Relaxed surfaces of Cr3Os2Ag2 (I4/mmm)

Miller indices refer to the conventional cell with roughly a = 2.8 Å, c = 26.9 Å. A slab's termination, or an adsorbate's site, needn't be the most stable one. Unless it was free, the lattice is the bulk crystal's, which may come from another functional.

A (001) slab (2 Ag, 3 Cr and 2 Os atoms, net moment 7.6 μB), relaxed in r2SCAN:
7
Lattice="2.8396 0 0 0 2.8396 0 0 0 25.2592" pbc="T T F"
Ag 0 0 7.236
Cr 1.42 1.42 9.269
Os 0 0 10.931
Cr 1.42 1.42 12.63
Os 0 0 14.328
Cr 1.42 1.42 15.99
Ag 0 0 18.023
